Relaxed structures: I4/mmm La2BiO2(101) on P63mc CdS(0001)A

4 cells of La2BiO2(101) on 8 of CdS(0001)A, with [010] along [11-20]; the film is strained by +2.2% and −2.2% in the plane and −0.4% along its normal. The learned potential PET-MAD placed the film on the substrate, for up to three pairs of terminations. DFT then relaxed up to 6 Å on each side of the interface, with the rest of the substrate held and the rest of the film rigid, and the same atoms of each slab alone.

The interface (12 Bi, 56 Cd, 24 La, 24 O and 56 S atoms), relaxed in r2SCAN+rVV10:
172
Lattice="8.2985 0 0 0 14.3734 0 0 0 48" pbc="T T F"
S 2.058 1.144 7.42
S 4.183 4.824 7.424
S 8.237 4.819 7.422
S 6.208 8.331 7.42
S 0.034 12.01 7.424
S 4.087 12.005 7.422
Cd 0.375 2.621 8.404
Cd 3.745 2.622 8.4
Cd 2.059 5.546 8.4
Cd 6.212 5.992 8.381
Cd 4.524 9.808 8.404
Cd 7.895 9.809 8.4
Cd 6.208 12.733 8.4
Cd 2.062 13.179 8.381
S 4.146 2.396 10.892
S 8.284 2.397 10.894
S 2.067 5.999 10.891
S 6.216 5.993 10.945
S 4.135 9.584 10.894
S 8.295 9.582 10.892
S 2.066 13.18 10.945
S 6.216 13.185 10.891
Cd 2.066 1.191 11.727
Cd 6.214 1.201 11.727
Cd 4.15 4.8 11.726
Cd 8.281 4.802 11.727
Cd 2.065 8.388 11.727
Cd 6.215 8.378 11.727
Cd 0.001 11.986 11.726
Cd 4.132 11.988 11.727
S 2.075 1.198 14.268
S 6.224 1.198 14.268
S 0 4.791 14.268
S 4.149 4.791 14.268
S 2.075 8.384 14.268
S 6.224 8.384 14.268
S 0 11.978 14.268
S 4.149 11.978 14.268
Cd 0 2.396 15.108
Cd 4.149 2.396 15.108
Cd 2.075 5.989 15.108
Cd 6.224 5.989 15.108
Cd 0 9.582 15.108
Cd 4.149 9.582 15.108
Cd 2.075 13.176 15.108
Cd 6.224 13.176 15.108
S 0 2.396 17.649
S 4.149 2.396 17.649
S 2.075 5.989 17.649
S 6.224 5.989 17.649
S 0 9.582 17.649
S 4.149 9.582 17.649
S 2.075 13.176 17.649
S 6.224 13.176 17.649
Cd 2.075 1.198 18.488
Cd 6.224 1.198 18.488
Cd 0 4.791 18.488
Cd 4.149 4.791 18.488
Cd 2.075 8.384 18.488
Cd 6.224 8.384 18.488
Cd 0 11.978 18.488
Cd 4.149 11.978 18.488
S 2.075 1.198 21.029
S 6.224 1.198 21.029
S 0 4.791 21.029
S 4.149 4.791 21.029
S 2.075 8.384 21.029
S 6.224 8.384 21.029
S 0 11.978 21.029
S 4.149 11.978 21.029
Cd 0 2.396 21.869
Cd 4.149 2.396 21.869
Cd 2.075 5.989 21.869
Cd 6.224 5.989 21.869
Cd 0 9.582 21.869
Cd 4.149 9.582 21.869
Cd 2.075 13.176 21.869
Cd 6.224 13.176 21.869
S 0 2.396 24.409
S 4.149 2.396 24.409
S 2.075 5.989 24.409
S 6.224 5.989 24.409
S 0 9.582 24.409
S 4.149 9.582 24.409
S 2.075 13.176 24.409
S 6.224 13.176 24.409
Cd 2.086 8.364 25.085
Cd 2.073 1.203 25.203
Cd 6.208 1.214 25.222
Cd 6.204 8.36 25.2
Cd 0.011 12.012 25.23
Cd 4.123 4.762 25.348
Cd 8.286 4.787 25.272
Cd 4.158 11.993 25.26
S 2.493 1.318 27.642
S 1.984 8.299 27.594
S 6.41 1.243 27.708
S 7.787 4.732 27.804
S 6.093 8.393 27.786
S 0.567 11.981 27.83
S 4.7 11.952 27.792
S 3.628 4.654 27.872
Cd 8.226 9.593 27.958
Cd 0.3 2.26 28.432
Cd 1.543 6 28.465
Cd 5.617 5.997 28.473
Cd 3.959 9.601 28.514
Cd 6.825 13.336 28.487
Cd 2.761 13.425 28.476
Cd 4.576 2.176 29.439
O 5.332 5.901 30.669
O 1.222 5.992 30.668
O 7.11 13.098 30.657
O 2.938 13.222 30.669
S 0.86 2.485 30.834
S 3.197 9.705 30.846
La 3.222 4.807 31.224
La 7.443 4.875 31.222
La 0.947 12.1 31.221
La 4.989 12.11 31.247
La 2.974 0.722 32.306
La 7.171 0.659 32.289
La 1.188 7.816 32.334
La 5.238 7.778 32.305
O 3.208 6.641 32.634
O 7.373 6.727 32.562
O 0.937 13.885 32.609
O 5.068 13.94 32.581
Bi 7.206 10.485 33.374
Bi 5.279 3.416 33.635
Bi 1.084 3.573 33.996
Bi 3.059 10.769 33.998
O 7.216 0.108 34.544
O 3.057 0.148 34.564
O 1.096 7.314 34.573
O 5.226 7.299 34.558
La 3.167 6.166 35.017
La 7.312 6.199 34.974
La 0.993 13.382 34.99
La 5.126 13.402 34.967
La 3.112 1.868 36.249
La 7.261 1.868 36.249
La 1.037 9.055 36.249
La 5.186 9.055 36.249
O 1.039 0.75 36.511
O 5.188 0.75 36.511
O 3.113 7.937 36.511
O 7.262 7.937 36.511
Bi 1.04 4.559 37.733
Bi 5.189 4.559 37.733
Bi 3.114 11.745 37.733
Bi 7.263 11.745 37.733
O 3.112 1.268 38.501
O 7.261 1.268 38.501
O 1.038 8.455 38.501
O 5.187 8.455 38.501
La 1.037 0.104 38.832
La 5.186 0.104 38.832
La 3.112 7.291 38.832
La 7.261 7.291 38.832
La 3.113 2.618 40.38
La 7.263 2.618 40.38
La 1.039 9.805 40.38
La 5.188 9.805 40.38
O 1.038 1.649 40.522
O 5.187 1.649 40.522
O 3.113 8.835 40.522
O 7.262 8.835 40.522
Bi 1.032 5.34 40.637
Bi 5.181 5.34 40.637
Bi 3.106 12.526 40.637
Bi 7.255 12.526 40.637

The strained slab of I4/mmm La2BiO2(101) alone (12 Bi, 24 La and 24 O atoms), relaxed in r2SCAN+rVV10:
60
Lattice="8.2985 0 0 0 14.3734 0 0 0 23.04" pbc="T T F"
O 1.032 6.13 6.643
O 5.181 6.13 6.642
O 3.105 13.321 6.641
O 7.256 13.322 6.641
La 3.106 5.118 7.071
La 7.254 5.118 7.071
La 1.031 12.309 7.068
La 5.181 12.307 7.069
La 3.106 0.708 8.287
La 7.255 0.708 8.287
La 1.031 7.893 8.283
La 5.181 7.896 8.284
O 3.107 6.78 8.538
O 7.255 6.78 8.538
O 1.031 13.967 8.541
O 5.181 13.968 8.539
Bi 1.031 3.39 9.258
Bi 5.181 3.39 9.259
Bi 3.104 10.578 9.255
Bi 7.257 10.578 9.255
O 3.107 0.012 10.469
O 7.255 0.012 10.468
O 1.031 7.202 10.467
O 5.181 7.199 10.467
La 3.107 6.07 10.844
La 7.255 6.07 10.844
La 1.032 13.257 10.845
La 5.181 13.255 10.843
La 3.105 1.815 12.053
La 7.254 1.815 12.053
La 1.03 9.002 12.053
La 5.18 9.002 12.053
O 1.032 0.697 12.315
O 5.181 0.697 12.315
O 3.106 7.884 12.315
O 7.255 7.884 12.315
Bi 1.033 4.506 13.537
Bi 5.182 4.506 13.537
Bi 3.107 11.693 13.537
Bi 7.256 11.693 13.537
O 3.105 1.216 14.305
O 7.255 1.216 14.305
O 1.031 8.402 14.305
O 5.18 8.402 14.305
La 1.03 0.051 14.636
La 5.18 0.051 14.636
La 3.105 7.238 14.636
La 7.254 7.238 14.636
La 3.106 2.565 16.184
La 7.256 2.565 16.184
La 1.032 9.752 16.184
La 5.181 9.752 16.184
O 1.031 1.596 16.326
O 5.181 1.596 16.326
O 3.106 8.782 16.326
O 7.255 8.782 16.326
Bi 1.025 5.287 16.441
Bi 5.174 5.287 16.441
Bi 3.099 12.473 16.441
Bi 7.249 12.473 16.441

The interface (12 Bi, 56 Cd, 24 La, 24 O and 56 S atoms), relaxed in r2SCAN+rVV10:
172
Lattice="8.2985 0 0 0 14.3734 0 0 0 48" pbc="T T F"
Cd 8.237 2.398 7.134
Cd 4.087 9.585 7.134
S 4.138 4.802 8.066
S 8.287 11.988 8.066
S 1.906 1.29 8.431
S 6.316 1.287 8.43
S 8.284 4.655 8.431
S 2.167 8.474 8.43
S 6.056 8.477 8.431
S 4.135 11.841 8.431
Cd 4.098 2.542 9.09
Cd 2.188 5.937 9.089
Cd 6.08 5.955 9.106
Cd 8.247 9.729 9.09
Cd 1.93 13.142 9.106
Cd 6.338 13.124 9.089
Cd 8.265 2.427 9.835
Cd 4.116 9.613 9.835
S 4.149 2.393 11.7
S 2.072 5.99 11.703
S 6.226 5.99 11.71
S 0 9.58 11.7
S 2.077 13.177 11.71
S 6.221 13.177 11.703
S 0.002 2.389 12.208
S 4.152 9.576 12.208
Cd 2.075 1.198 12.626
Cd 6.224 1.198 12.626
Cd 0 4.791 12.626
Cd 4.149 4.791 12.626
Cd 2.075 8.384 12.626
Cd 6.224 8.384 12.626
Cd 0 11.978 12.626
Cd 4.149 11.978 12.626
S 2.075 1.198 15.166
S 6.224 1.198 15.166
S 0 4.791 15.166
S 4.149 4.791 15.166
S 2.075 8.384 15.166
S 6.224 8.384 15.166
S 0 11.978 15.166
S 4.149 11.978 15.166
Cd 0 2.396 16.006
Cd 4.149 2.396 16.006
Cd 2.075 5.989 16.006
Cd 6.224 5.989 16.006
Cd 0 9.582 16.006
Cd 4.149 9.582 16.006
Cd 2.075 13.176 16.006
Cd 6.224 13.176 16.006
S 0 2.396 18.547
S 4.149 2.396 18.547
S 2.075 5.989 18.547
S 6.224 5.989 18.547
S 0 9.582 18.547
S 4.149 9.582 18.547
S 2.075 13.176 18.547
S 6.224 13.176 18.547
Cd 2.075 1.198 19.386
Cd 6.224 1.198 19.386
Cd 0 4.791 19.386
Cd 4.149 4.791 19.386
Cd 2.075 8.384 19.386
Cd 6.224 8.384 19.386
Cd 0 11.978 19.386
Cd 4.149 11.978 19.386
S 2.075 1.198 21.927
S 6.224 1.198 21.927
S 0 4.791 21.927
S 4.149 4.791 21.927
S 2.075 8.384 21.927
S 6.224 8.384 21.927
S 0 11.978 21.927
S 4.149 11.978 21.927
Cd 0 2.396 22.767
Cd 4.149 2.396 22.767
Cd 2.075 5.989 22.767
Cd 6.224 5.989 22.767
Cd 0 9.582 22.767
Cd 4.149 9.582 22.767
Cd 2.075 13.176 22.767
Cd 6.224 13.176 22.767
S 8.147 2.435 25.309
S 3.952 2.459 25.298
S 1.954 6.009 25.283
S 0.15 9.622 25.309
S 4.345 9.645 25.298
S 6.343 13.195 25.283
S 6.139 5.864 25.368
S 2.159 13.051 25.368
Cd 1.902 1.122 25.941
Cd 6.396 8.309 25.941
Cd 6.033 1.215 26.021
Cd 2.265 8.402 26.021
Cd -0.001 4.79 26.306
Cd 3.942 4.833 26.259
Cd 0 11.977 26.307
Cd 4.356 12.019 26.259
S 1.528 0.959 28.489
S 5.559 0.996 28.485
S 6.769 8.145 28.489
S 2.738 8.183 28.485
Cd 6.063 5.667 28.727
Cd 2.235 12.854 28.727
S 3.751 4.916 28.84
S 4.548 12.102 28.84
S 0.014 4.677 28.878
S 8.284 11.864 28.879
Cd 7.599 2.3 28.972
Cd 3.557 2.441 29.002
Cd 0.698 9.486 28.973
Cd 4.74 9.627 29.003
O 3.243 1.822 31.137
O 7.401 1.804 31.145
O 0.896 8.989 31.145
O 5.054 9.008 31.138
La 5.299 0.706 31.527
La 2.998 7.891 31.527
La 1.137 0.742 31.589
La 7.159 7.928 31.59
La 3.195 3.616 32.739
La 7.333 3.613 32.743
La 0.964 10.8 32.743
La 5.102 10.802 32.738
O 1.116 2.489 32.993
O 5.27 2.47 32.968
O 3.027 9.657 32.967
O 7.181 9.675 32.993
Bi 1.02 6.286 33.829
Bi 5.169 6.268 33.769
Bi 3.127 13.454 33.768
Bi 7.276 13.473 33.828
O 3.152 2.931 34.918
O 7.296 2.939 34.92
O 1 10.126 34.92
O 5.144 10.118 34.918
La 1.073 1.809 35.315
La 5.223 1.804 35.295
La 3.073 8.991 35.295
La 7.224 8.996 35.315
La 3.11 4.726 36.527
La 7.259 4.726 36.527
La 1.035 11.912 36.527
La 5.184 11.912 36.527
O 1.037 3.608 36.789
O 5.186 3.608 36.789
O 3.111 10.794 36.789
O 7.26 10.794 36.789
Bi 3.112 0.23 38.01
Bi 7.261 0.23 38.01
Bi 1.038 7.416 38.01
Bi 5.187 7.416 38.01
O 3.11 4.126 38.779
O 7.259 4.126 38.779
O 1.036 11.313 38.779
O 5.185 11.313 38.779
La 1.035 2.962 39.11
La 5.184 2.962 39.11
La 3.11 10.148 39.11
La 7.259 10.148 39.11
La 3.111 5.476 40.657
La 7.261 5.476 40.657
La 1.037 12.662 40.657
La 5.186 12.662 40.657
O 1.036 4.506 40.8
O 5.185 4.506 40.8
O 3.111 11.693 40.8
O 7.26 11.693 40.8
Bi 3.104 1.01 40.915
Bi 7.253 1.01 40.915
Bi 1.03 8.197 40.915
Bi 5.179 8.197 40.915

The interface (12 Bi, 56 Cd, 24 La, 24 O and 56 S atoms), relaxed in r2SCAN+rVV10:
172
Lattice="8.2985 0 0 0 14.3734 0 0 0 48" pbc="T T F"
S 2.058 1.144 6.581
S 4.183 4.824 6.585
S 8.237 4.819 6.584
S 6.208 8.331 6.581
S 0.034 12.01 6.585
S 4.087 12.005 6.584
Cd 6.212 5.992 7.543
Cd 2.062 13.179 7.543
Cd 0.375 2.621 7.566
Cd 3.745 2.622 7.562
Cd 2.059 5.546 7.561
Cd 4.524 9.808 7.566
Cd 7.895 9.809 7.562
Cd 6.208 12.733 7.561
S 4.146 2.396 10.053
S 8.284 2.397 10.056
S 2.067 5.999 10.052
S 6.216 5.993 10.107
S 4.135 9.584 10.056
S 8.295 9.582 10.053
S 2.066 13.18 10.107
S 6.216 13.185 10.052
Cd 2.066 1.191 10.889
Cd 6.214 1.201 10.888
Cd 4.15 4.8 10.888
Cd 8.281 4.802 10.888
Cd 2.065 8.388 10.888
Cd 6.215 8.378 10.889
Cd 0.001 11.986 10.888
Cd 4.132 11.988 10.888
S 2.075 1.198 13.43
S 6.224 1.198 13.43
S 0 4.791 13.43
S 4.149 4.791 13.43
S 2.075 8.384 13.43
S 6.224 8.384 13.43
S 0 11.978 13.43
S 4.149 11.978 13.43
Cd 0 2.396 14.269
Cd 4.149 2.396 14.269
Cd 2.075 5.989 14.269
Cd 6.224 5.989 14.269
Cd 0 9.582 14.269
Cd 4.149 9.582 14.269
Cd 2.075 13.176 14.269
Cd 6.224 13.176 14.269
S 0 2.396 16.81
S 4.149 2.396 16.81
S 2.075 5.989 16.81
S 6.224 5.989 16.81
S 0 9.582 16.81
S 4.149 9.582 16.81
S 2.075 13.176 16.81
S 6.224 13.176 16.81
Cd 2.075 1.198 17.65
Cd 6.224 1.198 17.65
Cd 0 4.791 17.65
Cd 4.149 4.791 17.65
Cd 2.075 8.384 17.65
Cd 6.224 8.384 17.65
Cd 0 11.978 17.65
Cd 4.149 11.978 17.65
S 2.075 1.198 20.19
S 6.224 1.198 20.19
S 0 4.791 20.19
S 4.149 4.791 20.19
S 2.075 8.384 20.19
S 6.224 8.384 20.19
S 0 11.978 20.19
S 4.149 11.978 20.19
Cd 0 2.396 21.03
Cd 4.149 2.396 21.03
Cd 2.075 5.989 21.03
Cd 6.224 5.989 21.03
Cd 0 9.582 21.03
Cd 4.149 9.582 21.03
Cd 2.075 13.176 21.03
Cd 6.224 13.176 21.03
S 0 2.396 23.571
S 4.149 2.396 23.571
S 2.075 5.989 23.571
S 6.224 5.989 23.571
S 0 9.582 23.571
S 4.149 9.582 23.571
S 2.075 13.176 23.571
S 6.224 13.176 23.571
Cd 6.225 1.203 24.299
Cd 6.223 8.39 24.3
Cd 2.08 1.197 24.352
Cd 0.006 4.796 24.423
Cd 2.069 8.384 24.352
Cd 4.143 11.982 24.424
Cd 4.123 4.781 24.525
Cd 0.026 11.968 24.525
S 1.834 1.211 26.843
S 5.983 1.194 26.783
S 2.317 8.397 26.843
S 6.466 8.381 26.784
S 8.213 4.786 26.974
S 4.237 11.972 26.975
S 3.919 4.732 27.139
S 0.233 11.919 27.139
Cd 8.033 2.356 27.648
Cd 6.08 5.994 27.617
Cd 6.37 13.181 27.618
Cd 4.416 9.542 27.651
Cd 3.925 2.249 27.903
Cd 0.227 9.436 27.904
Cd 1.85 6.151 27.985
Cd 2.302 13.338 27.986
S 7.576 1.968 30.139
S 4.869 9.148 30.141
Bi 3.426 0.552 30.331
Bi 0.728 7.738 30.331
Bi 6.073 6.864 30.384
Bi 6.379 14.053 30.383
O 3.259 4.456 31.683
O 0.893 11.639 31.684
O 7.369 4.614 31.758
O 5.082 11.799 31.758
La 1.141 3.538 31.87
La 5.375 3.481 31.85
La 3.011 10.722 31.872
La 7.074 10.665 31.852
La 3.241 6.193 33.211
La 0.911 13.377 33.211
La 7.368 6.256 33.346
La 5.082 13.441 33.345
O 5.271 5.047 33.648
O 1.152 5.137 33.61
O 7.179 12.233 33.648
O 3 12.322 33.61
Bi 7.417 1.832 34.485
Bi 5.04 9.019 34.487
Bi 2.917 1.835 34.577
Bi 1.229 9.022 34.578
O 3.17 5.684 35.583
O 7.298 5.68 35.646
O 0.982 12.87 35.583
O 5.152 12.868 35.646
La 5.22 4.531 35.923
La 1.109 4.551 35.915
La 3.043 11.736 35.916
La 7.23 11.717 35.924
La 1.039 0.289 37.123
La 5.188 0.289 37.123
La 3.113 7.476 37.123
La 7.262 7.476 37.123
O 1.038 6.35 37.528
O 5.188 6.35 37.528
O 3.113 13.537 37.528
O 7.262 13.537 37.528
Bi 3.111 3.068 38.852
Bi 7.26 3.068 38.852
Bi 1.036 10.255 38.852
Bi 5.185 10.255 38.852
O 3.111 6.844 39.474
O 7.261 6.844 39.474
O 1.037 14.031 39.474
O 5.186 14.031 39.474
La 1.038 5.728 39.732
La 5.188 5.728 39.732
La 3.113 12.915 39.732
La 7.262 12.915 39.732
La 1.036 1.263 40.996
La 5.186 1.263 40.996
La 3.111 8.45 40.996
La 7.26 8.45 40.996
O 3.112 0.264 41.404
O 7.262 0.264 41.404
O 1.038 7.451 41.404
O 5.187 7.451 41.404

The strained slab of I4/mmm La2BiO2(101) alone (12 Bi, 24 La and 24 O atoms), relaxed in r2SCAN+rVV10:
60
Lattice="8.2985 0 0 0 14.3734 0 0 0 23.04" pbc="T T F"
Bi 3.095 1.009 6.582
Bi 7.274 1.01 6.583
Bi 1.051 8.195 6.581
Bi 5.17 8.197 6.583
O 3.115 4.713 6.705
O 7.257 4.718 6.703
O 1.03 11.9 6.705
O 5.186 11.904 6.703
La 1.036 3.763 6.856
La 5.186 3.75 6.866
La 3.108 10.95 6.856
La 7.257 10.937 6.867
La 3.111 6.223 8.437
La 7.258 6.228 8.433
La 1.033 13.41 8.438
La 5.185 13.414 8.433
O 1.034 5.049 8.76
O 5.186 5.049 8.763
O 3.11 12.236 8.761
O 7.257 12.236 8.763
Bi 3.112 1.829 9.452
Bi 7.256 1.829 9.453
Bi 1.033 9.016 9.451
Bi 5.187 9.016 9.454
O 3.11 5.601 10.742
O 7.259 5.603 10.739
O 1.034 12.787 10.742
O 5.184 12.789 10.739
La 1.034 4.462 11.03
La 5.185 4.463 11.032
La 3.11 11.648 11.03
La 7.257 11.649 11.032
La 1.035 0.243 12.159
La 5.184 0.243 12.159
La 3.109 7.43 12.159
La 7.258 7.43 12.159
O 1.034 6.305 12.563
O 5.184 6.305 12.563
O 3.109 13.491 12.563
O 7.258 13.491 12.563
Bi 3.107 3.023 13.887
Bi 7.256 3.023 13.887
Bi 1.032 10.209 13.887
Bi 5.181 10.209 13.887
O 3.107 6.798 14.509
O 7.257 6.798 14.509
O 1.033 13.985 14.509
O 5.182 13.985 14.509
La 1.034 5.682 14.767
La 5.184 5.682 14.767
La 3.109 12.869 14.767
La 7.258 12.869 14.767
La 1.032 1.217 16.031
La 5.182 1.217 16.031
La 3.107 8.404 16.031
La 7.256 8.404 16.031
O 3.108 0.218 16.44
O 7.258 0.218 16.44
O 1.034 7.405 16.44
O 5.183 7.405 16.44
